Relaxed point defects in CaBaSiO4 (Pnma)

Each is one defect in a periodic cell, named by the atoms that it adds and removes. Nearby atoms may have rearranged, and its site needn't be the most stable one. Unless it was free, the lattice is the bulk crystal's, which may come from another functional.

One O vacancy (Ba16Ca16O63Si16, charge +2), loosely relaxed in r2SCAN:
111
Lattice="0 -7.3443 -10.1318 0 7.3443 -10.1318 12.1732 -7.3443 0" pbc="T T T"
O 7.846 -4.179 -19.225
Ba 2.68 -1.903 -17.962
Ca 6.078 -3.663 -17.724
Ba 9.341 -5.623 -17.412
O 10.405 -7.875 -16.727
O 0.525 -1.816 -16.517
O 0.787 1.77 -16.5
O 6.842 -5.515 -16.38
O 6.603 -1.832 -16.401
O 4.303 -3.132 -16.206
O 4.312 -0.513 -16.223
Si 5.131 -1.819 -15.642
Ca 12.142 -7.344 -15.154
Ca 0.092 3.744 -15.012
Si 7.012 -5.511 -14.76
Ba 8.67 -1.791 -14.814
O 7.823 -6.818 -14.183
O 7.839 -4.191 -14.222
O 5.545 -5.493 -13.993
O 5.328 -1.81 -14.029
O 11.323 -9.189 -13.895
O 11.674 -5.464 -13.823
O 1.736 -4.221 -13.667
O 1.753 0.521 -13.663
O 1.803 3.158 -13.642
Si 0.948 -5.552 -13.118
Si 0.982 1.842 -13.077
Ba 2.712 -1.836 -13.024
Ca 6.097 -3.66 -12.682
Ca 6.078 -7.329 -12.648
Ca 6.062 0.043 -12.645
Ba 9.478 -5.519 -12.372
Si 11.214 -9.169 -12.275
Si 11.165 -1.851 -12.22
O 10.433 -10.487 -11.665
O 10.441 -7.854 -11.671
O 10.355 -0.526 -11.669
O 10.387 -3.162 -11.62
O 0.543 -1.844 -11.581
O 0.849 -5.588 -11.481
O 0.842 1.872 -11.461
O 0.472 5.537 -11.48
O 6.62 -1.825 -11.358
O 6.589 -9.138 -11.276
O 6.841 -5.483 -11.292
O 6.85 1.875 -11.299
O 4.339 -3.145 -11.159
O 4.301 -7.806 -11.075
O 4.331 -0.519 -11.131
Si 5.156 -1.829 -10.585
Si 5.113 -9.138 -10.525
Ba 3.449 -5.412 -10.414
Ba 3.42 1.861 -10.406
Ca 0.071 -3.687 -10.323
Ca 0.093 0.012 -10.225
Ca 12.021 0.023 -10.203
Ca 12.165 -3.666 -10.122
Ba 8.814 -9.158 -9.844
Ba 8.734 -1.862 -9.811
Si 7.023 -5.508 -9.675
Si 7.026 1.862 -9.684
O 7.819 -6.835 -9.117
O 7.859 -4.223 -9.08
O 7.83 0.535 -9.122
O 5.344 -1.854 -8.969
O 5.246 -9.16 -8.903
O 11.69 -9.157 -8.898
O 5.547 -5.494 -8.907
O 5.56 1.858 -8.916
O 11.599 -12.94 -8.806
O 11.642 -5.553 -8.84
O 11.459 -1.767 -8.786
O 1.781 0.54 -8.606
O 1.587 -4.15 -8.528
O 1.713 3.162 -8.539
Si 0.916 1.811 -8.033
Ba 2.767 -1.789 -7.948
Si 0.353 -4.826 -7.716
Ca 6.091 -7.338 -7.587
Ca 6.115 -3.669 -7.561
Ca 6.056 -0.001 -7.611
Si 11.536 -9.335 -7.309
Ba 9.522 -5.599 -7.335
Si 11.235 -1.829 -7.17
O 11.349 -11.024 -7.1
O 10.323 -8.462 -6.672
O 10.438 -3.175 -6.665
O 0.677 -1.771 -6.352
O 0.671 1.774 -6.422
O 6.603 -1.814 -6.265
O 6.906 -5.506 -6.235
O 4.343 -3.144 -6.079
O 4.328 -0.512 -6.094
Si 5.13 -1.821 -5.501
Ba 3.376 1.809 -5.362
Ba 3.408 -5.479 -5.333
Ca 12.114 -7.375 -5.052
Ca 12.137 -3.692 -5.064
Ba 8.751 -1.835 -4.796
Si 7.031 -5.479 -4.614
O 7.833 -6.796 -4.028
O 7.826 -4.166 -4.031
O 5.557 -5.48 -3.861
O 5.286 -1.808 -3.879
O 11.301 -9.206 -3.714
O 11.627 -5.533 -3.7
O 1.715 0.48 -3.602
Ba 2.698 -1.805 -2.782
Ca 6.063 -3.631 -2.512
Ba 9.438 -5.472 -2.238
O 4.307 -3.1 -0.981

One O vacancy (Ba16Ca16O63Si16, charge +1, atomic moments summing to 0.2 μB), relaxed in r2SCAN:
111
Lattice="0 -7.3443 -10.1318 0 7.3443 -10.1318 12.1732 -7.3443 0" pbc="T T T"
Ca 12.15 -7.334 -20.248
O 7.842 -4.185 -19.226
Ba 2.68 -1.91 -17.937
Ca 6.067 -3.653 -17.73
Ba 9.339 -5.629 -17.41
O 10.377 -7.887 -16.729
O 0.492 -1.828 -16.525
O 0.725 1.832 -16.467
O 6.834 -5.507 -16.384
O 6.619 -1.829 -16.402
O 4.351 -3.16 -16.166
O 4.332 -0.532 -16.174
Si 5.159 -1.836 -15.617
Ca 12.135 -7.337 -15.18
Si 7.014 -5.507 -14.765
Ba 8.661 -1.793 -14.793
O 7.847 -6.81 -14.21
O 7.833 -4.188 -14.218
O 5.554 -5.512 -13.99
O 5.362 -1.832 -14.003
O 11.32 -9.172 -13.901
O 11.682 -5.46 -13.825
O 1.723 -4.21 -13.701
O 1.756 0.514 -13.685
O 1.816 3.156 -13.651
Si 0.935 -5.534 -13.129
Si 0.994 1.839 -13.09
Ba 2.722 -1.848 -13.015
Ca 6.124 -7.344 -12.658
Ca 6.077 -3.689 -12.647
Ca 6.06 0.027 -12.64
Ba 9.487 -5.503 -12.377
Si 11.21 -9.159 -12.282
Si 11.173 -1.825 -12.21
O 10.422 -10.475 -11.68
O 10.437 -7.845 -11.674
O 10.376 -3.142 -11.638
O 0.539 -1.833 -11.588
O 10.387 -0.504 -11.637
O 0.822 -5.548 -11.5
O 0.851 1.864 -11.473
O 0.481 5.51 -11.489
O 6.638 -9.177 -11.3
O 6.909 -5.496 -11.298
O 6.606 -1.838 -11.346
O 6.847 1.862 -11.299
O 4.395 -7.811 -11.147
O 4.317 -3.152 -11.127
O 4.323 -0.521 -11.122
Si 5.157 -9.145 -10.55
Si 5.141 -1.839 -10.572
Ba 3.419 -5.511 -10.362
Ba 3.419 1.873 -10.409
Ca 0.059 -3.68 -10.325
Ca 0.09 0.016 -10.231
Ca 12.157 -3.663 -10.128
Ba 8.816 -9.168 -9.833
Ba 8.746 -1.847 -9.819
Si 7.061 -5.512 -9.678
Si 7.019 1.859 -9.683
O 7.837 -6.845 -9.104
O 7.891 -4.223 -9.079
O 7.817 0.532 -9.115
O 5.34 -1.845 -8.956
O 5.283 -9.159 -8.928
O 11.639 -9.128 -8.9
O 5.583 -5.486 -8.926
O 5.553 1.858 -8.916
O 11.554 -12.888 -8.812
O 11.633 -5.557 -8.846
O 11.386 -1.819 -8.786
O 1.777 0.541 -8.616
O 1.703 3.157 -8.569
O 1.52 -4.062 -8.504
Ba 2.765 -1.779 -7.952
Si 0.913 1.814 -8.046
Si 0.317 -4.799 -7.712
Ca 6.064 -7.339 -7.596
Ca 6.131 -3.671 -7.574
Ca 6.052 0 -7.608
Si 11.507 -9.31 -7.308
Ba 9.514 -5.601 -7.326
Si 11.199 -1.849 -7.169
O 11.295 -10.985 -7.088
O 10.312 -8.418 -6.659
O 10.404 -3.186 -6.63
O 0.662 -1.752 -6.366
O 0.67 1.779 -6.434
O 6.606 -1.815 -6.271
O 6.904 -5.519 -6.238
O 4.348 -3.15 -6.091
O 4.329 -0.516 -6.087
Si 5.134 -1.829 -5.506
Ba 3.392 -5.498 -5.388
Ba 3.382 1.815 -5.364
Ca 12.115 -7.369 -5.054
Ca 12.131 -3.687 -5.075
Ca 0.094 -3.588 -4.885
Ba 8.74 -1.855 -4.786
Si 7.027 -5.497 -4.615
O 7.833 -6.806 -4.019
O 7.824 -4.186 -4.032
O 5.548 -5.5 -3.872
O 5.3 -1.821 -3.886
O 11.297 -9.179 -3.711
O 11.616 -5.525 -3.722
O 1.71 0.493 -3.599
Ba 2.708 -1.794 -2.752
Ca 6.067 -3.652 -2.528
Ba 9.457 -5.489 -2.209
O 4.337 -3.106 -0.993

One Ba vacancy (Ba15Ca16O64Si16, charge -2), loosely relaxed in r2SCAN:
111
Lattice="0 -7.3443 -10.1318 0 7.3443 -10.1318 12.1732 -7.3443 0" pbc="T T T"
O 7.855 -4.193 -19.268
Ba 2.696 -1.77 -17.97
Ca 6.11 -3.677 -17.754
Ba 9.557 -5.51 -17.429
O 10.42 -7.873 -16.701
O 0.519 1.838 -16.629
O 0.528 -1.845 -16.533
O 6.919 -5.508 -16.376
O 6.646 -1.863 -16.407
O 4.399 -3.238 -16.218
O 4.328 -0.627 -16.235
Si 5.16 -1.888 -15.653
Ba 3.398 -5.509 -15.489
Ca 0.004 -3.665 -15.192
Ca 0.105 0.043 -15.212
Ba 8.794 -9.169 -14.908
Ba 8.796 -1.843 -14.904
Si 7.054 -5.507 -14.754
O 7.85 -6.819 -14.162
O 7.848 -4.194 -14.164
O 5.577 -5.507 -14
O 5.331 -1.896 -14.03
O 11.387 -9.184 -13.852
O 11.598 -5.509 -13.877
O 1.762 -4.185 -13.687
O 1.622 0.476 -13.497
O 1.623 3.198 -13.497
Si 0.968 -5.507 -13.115
Ba 2.684 -1.774 -13.013
Si 0.87 1.837 -13.034
Ca 6.085 -7.334 -12.657
Ca 6.084 -3.68 -12.657
Ca 6.052 0.015 -12.738
Ba 9.517 -5.507 -12.361
Si 11.227 -9.174 -12.235
Si 11.229 -1.841 -12.236
O 10.412 -10.487 -11.664
O 10.413 -0.527 -11.668
O 10.413 -7.87 -11.648
O 10.415 -3.145 -11.649
O 0.81 -5.508 -11.498
O 0.522 -1.841 -11.468
O 0.523 5.516 -11.468
O 0.64 1.837 -11.41
O 6.608 -9.183 -11.349
O 6.877 -5.509 -11.293
O 6.607 -1.831 -11.349
O 6.892 1.837 -11.331
O 4.334 -0.519 -11.169
O 4.331 -7.864 -11.147
O 4.33 -3.15 -11.145
Si 5.139 -9.183 -10.58
Si 5.137 -1.83 -10.582
Ba 3.368 1.837 -10.482
Ba 3.386 -5.504 -10.366
Ca 12.158 -11.01 -10.162
Ca 12.169 -3.661 -10.117
Ca -0.001 -0.01 -10.117
Ba 8.757 -9.174 -9.841
Ba 8.761 -1.841 -9.837
Si 7.033 -5.508 -9.67
Si 7.049 1.838 -9.714
O 7.83 -6.826 -9.096
O 7.83 -4.189 -9.099
O 7.854 0.525 -9.134
O 5.306 -9.181 -8.962
O 5.305 -1.827 -8.964
O 5.569 1.839 -8.965
O 11.592 -12.852 -8.914
O 5.557 -5.507 -8.927
O 11.364 -9.183 -8.772
O 11.664 -5.508 -8.773
O 11.366 -1.832 -8.772
O 1.675 -6.824 -8.639
O 1.675 -4.193 -8.64
O 1.77 0.516 -8.608
O 1.769 3.158 -8.61
Si 0.866 -5.508 -8.071
Si 0.972 1.837 -8.034
Ba 2.7 -1.903 -7.842
Ca 6.111 0.007 -7.622
Ca 6.011 -7.286 -7.501
Ca 6.008 -3.727 -7.502
Ba 9.499 -5.504 -7.302
Si 11.222 -9.181 -7.149
Si 11.223 -1.834 -7.149
O 10.42 -10.487 -6.567
O 10.432 -7.854 -6.579
O 10.433 -3.16 -6.576
O 0.526 -1.826 -6.401
O 0.811 1.836 -6.412
O 6.986 -5.506 -6.254
O 6.642 -1.809 -6.274
O 4.326 -3.046 -6.097
O 4.396 -0.435 -6.091
Si 5.157 -1.782 -5.52
Ca 0.106 -3.716 -5.078
Ca 0.004 -0.005 -5.06
Si 7.077 -5.507 -4.628
O 7.902 -6.826 -4.059
O 7.898 -4.186 -4.058
O 5.642 -5.506 -3.864
O 5.33 -1.771 -3.897
O 11.392 -9.176 -3.721
O 11.663 -5.507 -3.736
O 1.763 0.515 -3.553
Ba 2.686 -1.9 -2.883
Ca 6.049 -3.682 -2.603
Ba 9.497 -5.508 -2.239
O 4.333 -3.15 -1.029
Ca 12.156 -7.349 -0.03

One Ba vacancy (Ba15Ca16O64Si16, charge -1, atomic moments summing to 0.9 μB), loosely relaxed in r2SCAN:
111
Lattice="0 -7.3443 -10.1318 0 7.3443 -10.1318 12.1732 -7.3443 0" pbc="T T T"
O 7.851 -4.193 -19.281
Ba 2.685 -1.776 -17.985
Ca 6.116 -3.671 -17.756
Ba 9.548 -5.507 -17.441
O 10.417 -7.873 -16.703
O 0.51 1.838 -16.635
O 0.524 -1.843 -16.538
O 6.909 -5.511 -16.379
O 6.643 -1.857 -16.398
O 4.39 -3.217 -16.219
O 4.322 -0.62 -16.212
Si 5.167 -1.886 -15.639
Ba 3.402 -5.508 -15.484
Ca 0.004 -3.667 -15.195
Ca 0.083 0.043 -15.245
Ba 8.796 -9.167 -14.898
Ba 8.794 -1.848 -14.9
Si 7.05 -5.509 -14.757
O 7.846 -6.821 -14.165
O 7.845 -4.195 -14.168
O 5.574 -5.508 -14.001
O 5.33 -1.893 -14.019
O 11.413 -9.154 -13.856
O 11.6 -5.509 -13.874
O 1.763 -4.187 -13.691
O 1.65 0.505 -13.509
O 1.65 3.169 -13.511
Si 0.968 -5.508 -13.117
Ba 2.702 -1.819 -13.002
Si 0.848 1.837 -13.028
Ca 6.056 0.008 -12.723
Ca 6.089 -7.328 -12.648
Ca 6.087 -3.687 -12.65
Ba 9.486 -5.506 -12.353
Si 11.238 -9.158 -12.24
Si 11.24 -1.857 -12.242
O 10.425 -10.475 -11.684
O 10.424 -7.855 -11.653
O 10.426 -3.158 -11.652
O 10.426 -0.538 -11.687
O 0.811 -5.508 -11.501
O 0.534 -1.819 -11.47
O 0.535 5.494 -11.473
O 0.646 1.838 -11.415
O 6.605 -9.183 -11.344
O 6.872 -5.508 -11.289
O 6.603 -1.83 -11.347
O 6.876 1.837 -11.339
O 4.332 -0.52 -11.164
O 4.324 -7.864 -11.147
O 4.324 -3.15 -11.143
Si 5.135 -9.179 -10.577
Si 5.135 -1.833 -10.578
Ba 3.387 1.84 -10.46
Ba 3.38 -5.505 -10.355
Ca 12.161 -11.009 -10.17
Ca 12.159 -7.358 -10.095
Ca 12.162 -3.654 -10.094
Ba 8.759 -9.169 -9.845
Ba 8.76 -1.845 -9.845
Si 7.032 -5.508 -9.665
Si 7.044 1.838 -9.722
O 7.83 -6.826 -9.094
O 7.827 -4.187 -9.095
O 7.851 0.524 -9.148
O 5.297 -9.175 -8.958
O 5.298 -1.834 -8.958
O 5.57 1.838 -8.96
O 11.589 -12.853 -8.924
O 5.557 -5.507 -8.918
O 11.364 -9.181 -8.775
O 11.667 -5.507 -8.771
O 11.362 -1.832 -8.775
O 1.67 -6.827 -8.633
O 1.67 -4.187 -8.634
O 1.773 0.515 -8.608
O 1.773 3.155 -8.609
Si 0.861 -5.507 -8.078
Si 0.975 1.836 -8.031
Ba 2.689 -1.9 -7.849
Ca 6.117 0.001 -7.627
Ca 6.021 -7.291 -7.51
Ca 6.017 -3.721 -7.515
Ba 9.502 -5.507 -7.31
Si 11.22 -9.178 -7.152
Si 11.218 -1.837 -7.153
O 10.419 -10.486 -6.571
O 10.431 -7.856 -6.576
O 10.43 -3.159 -6.573
O 0.526 -1.828 -6.407
O 0.817 1.835 -6.411
O 6.982 -5.504 -6.251
O 6.642 -1.816 -6.267
O 4.319 -3.053 -6.071
O 4.39 -0.457 -6.091
Si 5.168 -1.785 -5.505
Ca 0.084 -3.714 -5.112
Ca 0.006 -0.005 -5.063
Si 7.082 -5.505 -4.63
O 7.889 -4.187 -4.051
O 7.887 -6.825 -4.049
O 5.627 -5.503 -3.878
O 5.333 -1.775 -3.886
O 11.417 -9.205 -3.727
O 11.663 -5.509 -3.737
O 1.764 0.516 -3.556
Ba 2.704 -1.854 -2.871
Ca 6.059 -3.676 -2.587
Ba 9.5 -5.505 -2.229
O 4.334 -3.148 -1.029
Ca 12.163 -7.351 -0.039

One Ca vacancy (Ba16Ca15O64Si16, charge -2), loosely relaxed in r2SCAN:
111
Lattice="0 -7.3443 -10.1318 0 7.3443 -10.1318 12.1732 -7.3443 0" pbc="T T T"
O 7.847 -4.196 -19.288
Ba 2.632 -1.791 -18.043
Ca 6.153 -3.659 -17.72
Ba 9.613 -5.539 -17.55
O 10.31 -7.94 -16.713
O 0.428 -1.873 -16.593
O 0.639 1.877 -16.512
O 6.921 -5.506 -16.38
O 6.66 -1.832 -16.365
O 4.382 -3.15 -16.263
O 4.373 -0.531 -16.22
Si 5.167 -1.846 -15.644
Ca 12.133 -7.361 -15.248
Ba 8.747 -9.195 -14.795
Si 7.046 -5.498 -14.758
Ba 8.836 -1.807 -14.782
O 7.819 -6.819 -14.158
O 7.828 -4.183 -14.162
O 5.553 -5.501 -14.034
O 1.859 -4.135 -13.955
O 5.276 -1.863 -14.019
O 11.651 -5.539 -13.858
O 11.409 -9.172 -13.824
O 1.749 0.478 -13.751
O 1.777 3.116 -13.697
Si 1.109 -5.384 -13.167
Si 0.97 1.796 -13.136
Ba 2.648 -1.867 -12.921
Ca 6.027 -7.336 -12.683
Ca 6.048 -3.692 -12.657
Ca 6.056 -0.009 -12.685
Ba 9.491 -5.52 -12.378
Si 11.212 -1.844 -12.274
Si 11.23 -9.187 -12.208
O 10.12 -0.658 -12.032
O 10.447 -3.216 -11.73
O 10.42 -10.502 -11.648
O 10.407 -7.876 -11.648
O 1.113 -5.102 -11.592
O 0.843 1.779 -11.511
O 0.445 5.534 -11.45
O 6.606 -9.189 -11.367
O 0.518 -1.823 -11.437
O 6.58 -1.845 -11.363
O 6.853 -5.527 -11.32
O 6.82 1.828 -11.317
O 4.339 -7.872 -11.125
O 4.321 -3.17 -11.103
O 4.319 -0.529 -11.132
Si 5.153 -9.182 -10.567
Si 5.132 -1.845 -10.566
Ba 3.398 1.837 -10.409
Ba 3.347 -5.57 -10.286
Ca 0.027 -3.725 -10.125
Ca 12.151 -3.622 -10.146
Ca 0.002 -0.002 -10.134
Ba 8.83 -1.775 -9.982
Ba 8.778 -9.186 -9.859
Si 7.045 -5.503 -9.703
Si 7.022 1.835 -9.702
O 7.855 -4.178 -9.167
O 7.856 -6.821 -9.139
O 7.837 0.525 -9.145
O 5.354 -9.175 -8.952
O 5.597 -5.504 -8.907
O 5.323 -1.822 -8.949
O 5.57 1.841 -8.901
O 11.733 -12.884 -8.823
O 11.336 -9.127 -8.757
O 11.657 -5.523 -8.834
O 11.071 -2.239 -8.681
O 1.768 0.529 -8.62
O 1.756 3.154 -8.619
O 1.729 -4.131 -8.538
O 2.059 -6.687 -8.23
Si 0.945 1.84 -8.06
Si 0.962 -5.503 -7.993
Ba 2.688 -1.828 -7.886
Ca 6.122 -7.34 -7.583
Ca 6.127 -3.656 -7.611
Ca 6.15 -0.012 -7.586
Ba 9.524 -5.483 -7.351
Si 11.208 -9.143 -7.133
Si 11.071 -1.961 -7.105
O 10.399 -10.463 -6.571
O 10.428 -7.825 -6.517
O 0.525 -1.809 -6.408
O 0.762 1.825 -6.444
O 6.902 -5.485 -6.25
O 10.318 -3.211 -6.32
O 6.624 -1.847 -6.235
O 4.348 -3.166 -6.105
O 4.359 -0.529 -6.108
Ba 3.338 -5.539 -5.489
Si 5.131 -1.85 -5.51
Ba 3.426 1.845 -5.476
Ca 0.002 -3.673 -5.067
Ca 0.001 3.672 -5.069
Ca 0.044 0.013 -5.018
Si 7.01 -5.503 -4.626
O 7.804 -6.817 -4.049
O 7.795 -4.199 -4.006
O 5.517 -5.518 -3.904
O 5.258 -1.842 -3.888
O 11.53 -9.223 -3.757
O 11.75 -5.473 -3.674
O 1.868 0.592 -3.555
Ba 2.567 -1.811 -2.724
Ca 6.025 -3.69 -2.55
Ba 9.542 -5.556 -2.222
O 4.33 -3.152 -0.981

One Ca vacancy (Ba16Ca15O64Si16, charge -1, atomic moments summing to 0.9 μB), loosely relaxed in r2SCAN:
111
Lattice="0 -7.3443 -10.1318 0 7.3443 -10.1318 12.1732 -7.3443 0" pbc="T T T"
O 7.852 -4.196 -19.285
Ba 2.651 -1.819 -18.042
Ca 6.147 -3.658 -17.728
Ba 9.566 -5.533 -17.526
O 10.326 -7.93 -16.727
O 0.44 -1.863 -16.591
O 0.647 1.869 -16.526
O 6.927 -5.506 -16.383
O 6.651 -1.83 -16.373
O 4.373 -3.147 -16.263
O 4.365 -0.527 -16.221
Si 5.161 -1.841 -15.646
Ca 12.132 -7.363 -15.23
Ba 8.744 -9.192 -14.802
Si 7.049 -5.499 -14.76
Ba 8.812 -1.816 -14.826
O 7.827 -6.819 -14.163
O 7.834 -4.185 -14.164
O 5.557 -5.501 -14.035
O 5.279 -1.859 -14.023
O 11.646 -5.529 -13.861
O 1.845 -4.144 -13.918
O 11.407 -9.175 -13.832
O 1.744 0.492 -13.741
O 1.766 3.13 -13.691
Si 1.086 -5.4 -13.155
Si 0.961 1.808 -13.129
Ba 2.661 -1.854 -12.923
Ca 6.04 -7.337 -12.683
Ca 6.053 -3.689 -12.661
Ca 6.062 -0.009 -12.677
Ba 9.484 -5.535 -12.375
Si 11.202 -1.838 -12.272
Si 11.229 -9.183 -12.215
O 10.125 -0.651 -12.002
O 10.409 -7.873 -11.652
O 10.448 -3.203 -11.725
O 10.424 -10.498 -11.648
O 1.078 -5.123 -11.574
O 0.829 1.795 -11.505
O 6.606 -9.189 -11.365
O 0.519 -1.824 -11.445
O 6.583 -1.846 -11.36
O 0.44 5.553 -11.447
O 6.851 -5.524 -11.32
O 6.827 1.828 -11.315
O 4.339 -7.873 -11.132
O 4.322 -3.167 -11.109
O 4.321 -0.529 -11.133
Si 5.152 -9.183 -10.568
Si 5.133 -1.845 -10.566
Ba 3.404 1.832 -10.409
Ba 3.377 -5.561 -10.332
Ca 0.02 -3.701 -10.131
Ca 12.157 -3.646 -10.139
Ca 0 -0.001 -10.135
Ba 8.773 -9.181 -9.861
Ba 8.798 -1.783 -9.933
Si 7.043 -5.504 -9.703
Si 7.025 1.836 -9.7
O 7.854 -4.181 -9.162
O 7.855 -6.82 -9.137
O 7.838 0.526 -9.136
O 5.347 -9.176 -8.953
O 5.593 -5.502 -8.909
O 5.324 -1.824 -8.949
O 5.57 1.841 -8.903
O 11.738 -12.904 -8.825
O 11.349 -9.143 -8.764
O 11.656 -5.523 -8.825
O 11.102 -2.222 -8.696
O 1.766 0.526 -8.617
O 1.753 3.151 -8.62
O 1.727 -4.144 -8.543
O 2.053 -6.697 -8.266
Si 0.946 1.836 -8.054
Si 0.975 -5.51 -7.997
Ba 2.695 -1.815 -7.89
Ca 6.116 -7.339 -7.591
Ca 6.123 -3.658 -7.609
Ca 6.139 -0.013 -7.587
Ba 9.514 -5.496 -7.349
Si 11.216 -9.156 -7.14
Si 11.092 -1.945 -7.115
O 10.41 -10.478 -6.578
O 10.434 -7.84 -6.527
O 10.332 -3.202 -6.352
O 0.53 -1.819 -6.407
O 0.768 1.829 -6.437
O 6.898 -5.489 -6.246
O 6.619 -1.847 -6.233
O 4.343 -3.164 -6.104
O 4.351 -0.529 -6.106
Si 5.128 -1.849 -5.508
Ba 3.432 1.844 -5.465
Ba 3.361 -5.531 -5.444
Ca 0.002 -3.674 -5.068
Ca 0.002 3.672 -5.068
Ca 0.046 0.015 -5.037
Si 7.016 -5.507 -4.623
O 7.812 -6.821 -4.047
O 7.803 -4.201 -4.006
O 5.525 -5.519 -3.896
O 5.251 -1.843 -3.885
O 11.525 -9.217 -3.745
O 11.737 -5.483 -3.677
O 1.851 0.584 -3.541
Ba 2.611 -1.815 -2.748
Ca 6.031 -3.69 -2.541
Ba 9.523 -5.525 -2.22
O 4.325 -3.151 -0.983

One Si vacancy (Ba16Ca16O64Si15, charge -4), loosely relaxed in r2SCAN:
111
Lattice="0 -7.3443 -10.1318 0 7.3443 -10.1318 12.1732 -7.3443 0" pbc="T T T"
O 7.737 -4.183 -19.258
Ba 2.663 -1.815 -18.007
Ba 9.713 -5.508 -17.664
Ca 6.131 -3.663 -17.682
O 10.354 -7.903 -16.713
O 0.476 -1.855 -16.515
O 6.929 -5.509 -16.381
O 6.639 -1.81 -16.362
O 0.736 1.834 -16.282
O 4.355 -0.526 -16.197
O 4.416 -3.179 -16.148
Si 5.16 -1.825 -15.604
Ca 12.149 -10.997 -15.166
Ca 0.006 0.084 -15.222
Ca 0.006 3.585 -15.223
Ba 8.782 -9.199 -14.834
Si 7.077 -5.508 -14.767
Ba 8.783 -1.817 -14.835
O 7.86 -6.825 -14.171
O 7.86 -4.19 -14.174
O 5.595 -5.507 -14.017
O 5.308 -1.819 -13.985
O 11.365 -9.132 -13.851
O 1.773 -4.195 -13.778
O 11.664 -5.509 -13.715
O 1.793 0.505 -13.571
O 1.793 3.166 -13.573
Si 0.982 -5.511 -13.163
Si 0.989 1.836 -13.031
Ba 2.663 -1.895 -12.786
Ca 6.115 -7.337 -12.66
Ca 6.113 -3.677 -12.662
Ca 6.064 0.025 -12.677
Ba 9.491 -5.506 -12.359
Si 11.182 -9.137 -12.233
Si 11.178 -1.88 -12.234
O 10.305 -10.408 -11.729
O 10.302 -0.608 -11.733
O 10.409 -7.81 -11.63
O 0.872 -5.51 -11.57
O 10.405 -3.206 -11.627
O 0.459 -1.831 -11.469
O 0.455 5.501 -11.471
O 6.683 -9.225 -11.362
O 6.681 -1.793 -11.363
O 0.844 1.837 -11.401
O 6.924 -5.508 -11.297
O 6.74 1.836 -11.275
O 4.475 -7.872 -11.197
O 4.472 -3.145 -11.196
O 4.379 -0.519 -11.091
Si 5.22 -9.177 -10.569
Si 5.218 -1.839 -10.571
Ba 3.412 1.835 -10.424
Ba 3.303 -5.512 -10.303
Ca 0.039 -7.239 -10.071
Ca 0.041 -3.783 -10.072
Ca 0.005 -0.03 -10.111
Ca 0.003 3.7 -10.111
Ba 8.789 -9.242 -9.822
Ba 8.788 -1.774 -9.825
O 10.781 -12.853 -9.696
Si 7.074 -5.508 -9.677
Si 6.943 1.836 -9.66
O 2.016 -7.328 -9.202
O 2.015 -3.698 -9.193
O 7.88 -6.828 -9.109
O 7.881 -4.188 -9.11
O 7.738 0.511 -9.124
O 5.415 -9.168 -8.953
O 5.411 -1.849 -8.954
O 5.621 -5.507 -8.902
O 11.635 -5.51 -8.794
O 5.493 1.835 -8.844
O 11.306 -9.106 -8.747
O 11.303 -1.915 -8.745
O 1.746 0.528 -8.612
O 1.744 3.141 -8.614
Si 0.937 1.835 -8.041
Ba 2.662 -1.862 -7.876
Ca 6.09 -7.34 -7.588
Ca 6.089 -3.676 -7.589
Ca 6.131 -0.012 -7.55
Ba 9.495 -5.51 -7.283
Si 11.18 -9.157 -7.13
Si 11.178 -1.864 -7.128
O 10.355 -10.462 -6.583
O 10.387 -7.841 -6.517
O 10.385 -3.178 -6.513
O 0.477 -1.822 -6.383
O 0.768 1.835 -6.422
O 6.923 -5.509 -6.243
O 6.639 -1.865 -6.229
O 4.356 -3.149 -6.062
O 4.414 -0.496 -6.022
Ba 3.186 -5.509 -5.525
Si 5.16 -1.848 -5.472
Ba 3.418 1.833 -5.398
Ca 12.148 -7.368 -5.035
Si 7.032 -5.508 -4.613
O 7.816 -6.826 -4.03
O 7.816 -4.188 -4.032
O 5.537 -5.507 -3.9
O 5.307 -1.849 -3.853
O 11.36 -9.234 -3.72
O 11.653 -5.51 -3.739
O 1.774 0.519 -3.646
Ba 2.662 -1.778 -2.649
Ca 6.063 -3.695 -2.546
Ba 9.561 -5.511 -1.949
O 4.381 -3.153 -0.956
